Relaxed crystal structures

Ag3InSe2I2 (P-4m2), relaxed in r2SCAN+rVV10:
{"group": "P-4m2", "cell": {"a": 4.322, "c": 13.161}, "sites": [["In", "1a", 0, 0, 0], ["Se", "2g", 0, 0.5, 0.1134], ["Ag", "2f", 0.5, 0.5, 0.2246], ["I", "2g", 0, 0.5, 0.6364], ["Ag", "1d", 0, 0, 0.5]]}

AgHgGaSe3 (C2221), relaxed in r2SCAN:
{"group": "C222_1", "cell": {"a": 17.367, "b": 5.966, "c": 6.021}, "sites": [["Hg", "4a", 0.6909, 0, 0], ["Ag", "4a", 0.0886, 0, 0], ["Ga", "4a", 0.4228, 0, 0], ["Se", "4b", 0, 0.7266, 0.25], ["Se", "8c", 0.8377, 0.2363, 0.1877]]}

Ag3Hg2Ga3Se8 (P2), relaxed in r2SCAN+rVV10:
{"group": "P2", "cell": {"a": 5.848, "b": 11.334, "c": 6.081, "beta": 90.61}, "sites": [["Hg", "1a", 0, 0.91, 0], ["Hg", "1d", 0.5, 0.087, 0.5], ["Ga", "1c", 0.5, 0.2589, 0], ["Ag", "1b", 0, 0.2351, 0.5], ["Ag", "1a", 0, 0.4866, 0], ["Ga", "1d", 0.5, 0.4996, 0.5], ["Ga", "1b", 0, 0.7355, 0.5], ["Ag", "1c", 0.5, 0.7481, 0], ["Se", "2e", 0.2331, 0.1283, 0.1845], ["Se", "2e", 0.7221, 0.3741, 0.2596], ["Se", "2e", 0.7549, 0.6162, 0.7292], ["Se", "2e", 0.263, 0.8651, 0.6935]]}

AgHgGaSe3 (Cc), relaxed in r2SCAN+rVV10:
{"group": "Cc", "cell": {"a": 12.496, "b": 7.29, "c": 6.85, "beta": 89.77}, "sites": [["Ga", "4a", 0, 0.1597, 0.5], ["Ag", "4a", 0.1528, 0.333, 0.0193], ["Hg", "4a", 0.8289, 0.3414, 0.0167], ["Se", "4a", -0.004, 0.1464, 0.8599], ["Se", "4a", 0.1533, 0.325, 0.3995], ["Se", "4a", 0.8381, 0.3122, 0.4038]]}

AgHgGaSe3 (C2), relaxed in r2SCAN+rVV10:
{"group": "C2", "cell": {"a": 5.801, "b": 17.391, "c": 6.085, "beta": 90.89}, "sites": [["Hg", "2a", 0, 0.941, 0], ["Hg", "2b", 0, 0.5549, 0.5], ["Ga", "2b", 0, 0.1734, 0.5], ["Ga", "2b", 0, 0.8285, 0.5], ["Ag", "2a", 0, 0.6542, 0], ["Ag", "2a", 0, 0.3268, 0], ["Se", "4c", 0.181, 0.0876, 0.2349], ["Se", "4c", 0.2642, 0.2474, 0.7293], ["Se", "4c", 0.2714, 0.91, 0.7006]]}
